Relaxed surfaces of Y5Al3 (P63/mcm)

Miller indices refer to the conventional cell with roughly a = 8.8 Å, c = 6.5 Å. A slab's termination, or an adsorbate's site, needn't be the most stable one. Unless it was free, the lattice is the bulk crystal's, which may come from another functional.

A (21-32) slab (36 Al and 60 Y atoms, net moment 2.5 μB), relaxed in r2SCAN+rVV10 with the first 32 atoms held:
96
Lattice="10.9488 0 0 -3.4338 18.5374 0 0 0 27.5087" pbc="T T F"
Y 5.474 2.116 11.96
Al 3.53 8.248 12.026
Y 3.757 11.376 11.954
Y 9.151 1.146 12.123
Al 0.67 11.974 12.053
Y 5.555 5.904 12.207
Al 6.845 11.689 12.472
Y -2.629 17.099 12.644
Y 2.953 17.055 12.709
Al 7.863 3.935 12.888
Y -1.787 9.715 13.158
Y 5.566 14.471 13.24
Al 3.085 3.653 13.305
Al 0.228 7.367 13.326
Y 0 4.238 13.397
Y -1.717 13.515 13.403
Y 3.596 0.658 14.112
Y 1.879 9.918 14.106
Al 0.51 1.243 14.204
Al -0.066 16.066 14.183
Y 5.544 8.962 14.269
Y 1.949 13.718 14.351
Al 6.681 0.961 14.621
Y 8.158 6.378 14.8
Y 2.791 6.334 14.864
Al 4.265 11.744 15.036
Y 5.555 17.529 15.302
Y 5.393 3.75 15.386
Y 9.07 2.78 15.549
Al -0.508 11.459 15.456
Al 7.581 15.185 15.483
Y 7.353 12.058 15.555
Y 7.412 14.297 7.656
Y 9.436 5.146 7.8
Y 9.149 8.768 8.226
Al 6.767 10.96 8.246
Al 4.154 14.549 8.218
Y 1.649 3.947 8.253
Al 0.739 6.934 8.532
Al -0.676 14.566 8.549
Y 9.917 1.402 8.596
Y 4.358 1.408 8.704
Y 1.956 16.522 8.921
Al 7.05 6.628 8.985
Y 1.785 12.647 8.97
Y -1.718 17.414 9.031
Y 3.945 7.255 9.081
Al 4.159 10.498 9.066
Al 7.126 0.52 9.819
Y 7.22 3.698 9.802
Y -1.742 11.866 10.018
Al 4.047 4.097 10.121
Y 5.835 13.032 10.099
Y 5.7 16.638 10.056
Al -0.637 3.768 10.393
Y 1.033 9.321 10.515
Al -2.699 14.835 10.529
Y 6.557 9.175 10.691
Al 3.331 14.527 10.963
Y 1.702 1.854 11.103
Y 9.178 6.644 11.087
Y 1.79 5.819 11.195
Al 0.359 18.089 11.173
Y 0.34 14.999 11.36
Y -0.178 8.434 16.149
Al -0.197 5.344 16.336
Y -1.628 17.615 16.313
Y 1.893 3.042 16.406
Y 1.933 16.789 16.422
Al 7.779 8.906 16.546
Y 4.554 14.258 16.817
Al 2.861 8.598 16.98
Y -0.871 14.112 16.993
Al 4.233 1.127 17.116
Al 10.498 0.799 17.388
Y 5.275 10.401 17.41
Y 5.411 6.795 17.452
Y 1.904 11.567 17.491
Y 7.325 1.198 17.706
Al 7.418 4.376 17.69
Al 6.952 12.935 18.443
Y 7.166 16.178 18.428
Y 1.88 6.019 18.478
Y -1.623 10.786 18.538
Al 4.061 16.805 18.523
Y 9.154 6.911 18.588
Y 10.186 3.488 18.804
Y 4.628 3.494 18.912
Al 0.838 8.867 18.96
Al -0.577 16.499 18.977
Y 1.947 0.949 19.256
Al 6.957 8.884 19.29
Al 4.344 12.473 19.263
Y 1.962 14.665 19.283
Y 1.675 18.287 19.709
Y 3.698 9.136 19.853

A (22-41) slab (60 Al and 100 Y atoms, net moment 7.5 μB), relaxed in r2SCAN+rVV10 with the first 60 atoms held:
160
Lattice="15.3476 0 0 0 27.1473 0 0 0 25.667" pbc="T T F"
Al 7.67 7.29 11.1
Al 0.004 20.864 11.1
Y 5.83 0.411 11.366
Y 9.519 0.416 11.353
Y 7.677 3.799 11.382
Y 1.844 13.985 11.366
Y 13.503 13.99 11.353
Y 15.345 17.373 11.382
Al 4.582 3.681 11.725
Al 10.769 3.68 11.728
Al 3.092 17.254 11.725
Al 12.252 17.254 11.728
Y 5.118 12.123 11.843
Y 10.219 12.123 11.843
Y 2.555 25.697 11.843
Y 12.803 25.697 11.843
Al 3.092 6.993 11.961
Al 12.252 6.993 11.958
Al 4.582 20.566 11.961
Al 10.769 20.567 11.958
Y 15.345 6.874 12.304
Y 1.844 10.262 12.32
Y 13.503 10.257 12.333
Y 7.677 20.448 12.304
Y 5.83 23.836 12.32
Y 9.519 23.831 12.333
Al 0.004 3.383 12.586
Al 7.67 16.957 12.586
Y 2.555 1.581 12.891
Y 12.803 1.581 12.891
Y 5.118 15.154 12.891
Y 10.219 15.154 12.891
Al 7.67 13.352 13.197
Al 0.004 26.926 13.197
Y 9.519 6.478 13.45
Y 13.503 20.051 13.45
Y 5.83 6.473 13.463
Y 7.677 9.861 13.478
Y 1.844 20.047 13.463
Y 15.345 23.435 13.478
Al 4.582 9.743 13.821
Al 10.769 9.742 13.824
Al 3.092 23.316 13.821
Al 12.252 23.315 13.824
Y 2.555 4.612 13.939
Y 12.803 4.612 13.939
Y 5.118 18.185 13.939
Y 10.219 18.185 13.939
Al 3.092 13.054 14.058
Al 12.252 13.055 14.055
Al 4.582 26.628 14.058
Al 10.769 26.629 14.055
Y 5.83 2.75 14.416
Y 9.519 2.745 14.429
Y 15.345 12.936 14.401
Y 1.844 16.324 14.416
Y 13.503 16.319 14.429
Y 7.677 26.509 14.401
Al 0.004 9.445 14.682
Al 7.67 23.018 14.682
Y 2.516 13.238 7.946
Y 12.829 13.24 7.95
Y 5.158 26.812 7.946
Y 10.192 26.814 7.95
Al 4.53 9.155 8.147
Al 10.817 9.169 8.145
Al 3.143 22.729 8.147
Al 12.204 22.742 8.145
Y 7.672 8.675 8.328
Y 5.83 11.914 8.34
Y 9.499 11.921 8.346
Y 0.002 22.249 8.328
Y 1.844 25.487 8.34
Y 13.523 25.494 8.346
Al 7.669 5.401 8.8
Al 0.004 18.975 8.8
Al 7.672 0.927 8.946
Y 5.432 2.995 8.892
Y 9.905 2.995 8.905
Al 0.002 14.501 8.946
Y 2.242 16.569 8.892
Y 13.117 16.569 8.905
Y 1.816 8.074 9.381
Y 13.525 8.093 9.401
Y 5.858 21.648 9.381
Y 9.496 21.667 9.401
Y 15.34 11.259 9.484
Y 7.681 24.833 9.484
Al 3.106 10.905 9.638
Al 4.568 24.479 9.638
Al 3.098 1.059 9.747
Al 12.253 1.056 9.744
Y 4.903 6.21 9.654
Y 10.431 6.212 9.669
Al 12.236 10.915 9.653
Al 4.576 14.632 9.747
Al 10.769 14.629 9.744
Y 2.771 19.783 9.654
Y 12.59 19.785 9.669
Al 10.786 24.488 9.653
Y 15.343 0.865 10.317
Y 1.931 4.24 10.306
Y 13.427 4.238 10.296
Y 7.678 14.439 10.317
Y 5.743 17.813 10.306
Y 9.594 17.812 10.296
Al 7.666 11.049 10.524
Al 0.008 24.623 10.524
Y 5.23 9.057 11.037
Y 10.106 9.062 11.037
Y 2.443 22.631 11.037
Y 12.915 22.636 11.037
Y 2.411 7.667 14.725
Y 12.939 7.661 14.73
Y 5.263 21.241 14.725
Y 10.082 21.234 14.73
Al 0.005 5.609 15.319
Al 7.669 19.183 15.319
Y 15.344 2.307 15.483
Y 5.741 12.494 15.475
Y 9.603 12.481 15.479
Y 7.677 15.88 15.483
Y 1.933 26.067 15.475
Y 13.418 26.055 15.479
Al 3.024 2.105 15.903
Al 12.318 2.109 15.898
Al 4.65 15.679 15.903
Al 10.703 15.683 15.898
Al 4.576 5.669 16.132
Al 10.775 5.67 16.127
Y 2.745 10.513 16.133
Y 12.618 10.517 16.123
Al 3.098 19.243 16.132
Al 12.247 19.244 16.127
Y 4.929 24.086 16.133
Y 10.403 24.091 16.123
Y 9.481 8.529 16.346
Y 13.54 22.103 16.346
Y 7.678 5.257 16.386
Y 5.871 8.532 16.359
Y 15.343 18.83 16.386
Y 1.803 22.105 16.359
Al 7.667 2.005 16.619
Al 0.007 15.579 16.619
Y 5.307 0.196 16.923
Y 10.028 0.204 16.925
Y 2.367 13.77 16.923
Y 12.994 13.777 16.925
Al 0.009 11.407 17.032
Al 7.665 24.98 17.032
Y 1.929 4.686 17.442
Y 13.41 4.695 17.441
Y 0 8.025 17.411
Y 5.744 18.26 17.442
Y 9.612 18.269 17.441
Y 7.673 21.599 17.411
Al 3.185 7.467 17.562
Al 12.161 7.478 17.57
Al 4.488 21.041 17.562
Al 10.861 21.052 17.57

A (10-11) slab (36 Al and 60 Y atoms), relaxed in r2SCAN+rVV10 with the first 36 atoms held:
96
Lattice="10.9488 0 0 3.7575 16.204 0 0 0 29.3797" pbc="T T F"
Al 10.721 6.682 11.88
Al 7.125 14.792 11.883
Y 8.989 0.297 12.573
Y 5.405 8.397 12.581
Y 1.798 4.47 12.677
Y 9.14 12.574 12.669
Y 1.717 0.753 13.445
Al 7.419 6.178 13.368
Y 9.07 8.845 13.442
Al 3.824 14.289 13.37
Al 4.106 2.753 13.857
Y 12.736 7.967 13.853
Al 11.457 10.852 13.854
Y 9.151 16.065 13.86
Al 10.277 2.592 14.334
Y 7.191 3.18 14.267
Al 6.683 10.69 14.334
Y 3.596 11.292 14.271
Y 11.753 13.712 15.049
Y 4.4 5.616 15.051
Y 9.982 5.591 15.125
Y 6.387 13.687 15.123
Al 7.702 0.508 15.84
Al 4.104 8.614 15.84
Y 7.191 8.011 15.903
Y 14.544 16.123 15.907
Al 2.924 0.346 16.317
Y 1.636 3.238 16.314
Al 10.279 8.451 16.32
Y 9 11.337 16.321
Y 5.313 2.347 16.729
Y 12.666 10.459 16.732
Al 6.963 5.015 16.804
Al 3.368 13.125 16.806
Y 1.647 6.73 17.505
Y 8.989 14.833 17.497
Y 5.403 5.909 8.144
Y 12.758 14.013 8.146
Y 1.682 1.685 8.183
Y 9.034 9.787 8.185
Y 5.483 2.138 8.429
Y 12.837 10.241 8.432
Y 9.111 1.41 9.132
Al 10.948 7.688 9.13
Y 5.513 9.51 9.135
Al 7.351 15.79 9.128
Y 10.983 4.682 9.207
Al 10.53 12.3 9.249
Y 7.386 12.783 9.208
Al 7.664 4.126 9.254
Al 3.176 4.196 9.25
Al 4.068 12.228 9.258
Y 8.057 7.138 10.293
Y 2.795 7.181 10.309
Y 4.462 15.242 10.295
Y 10.146 15.283 10.306
Al 11.396 2.103 10.958
Al 7.797 10.203 10.96
Y 3.693 1.778 11.098
Y 11.043 9.882 11.097
Al 6.834 2.08 11.172
Al 3.239 10.181 11.178
Y 5.387 4.891 11.416
Y 12.739 12.994 11.418
Y 9.194 4.032 11.903
Y 5.598 12.137 11.906
Y 9.023 2.85 17.55
Y 5.427 10.953 17.551
Y 4.995 7.278 18.359
Y 12.342 15.383 18.361
Al 3.582 4.493 18.514
Al 10.93 12.598 18.52
Y 9.031 6.343 18.805
Y 5.434 14.445 18.806
Y 3.018 1.404 18.927
Y 10.379 9.504 18.933
Al 11.009 1.009 19.06
Al 7.418 9.112 19.058
Al 6.072 1.068 19.778
Y 6.418 4.241 19.821
Al 2.481 9.166 19.775
Y 13.766 12.344 19.826
Y 11.687 3.997 19.993
Y 8.09 12.099 19.994
Al 11.586 7.192 20.473
Al 7.989 15.299 20.468
Al 6.6 7.155 20.91
Al 13.949 15.259 20.913
Y 8.899 1.744 21.088
Al 3.918 3.135 21.084
Y 3.54 6.234 21.108
Y 5.308 9.843 21.086
Al 11.26 11.245 21.091
Y 10.89 14.342 21.113
Y 1.614 0.739 21.7
Y 8.968 8.84 21.702
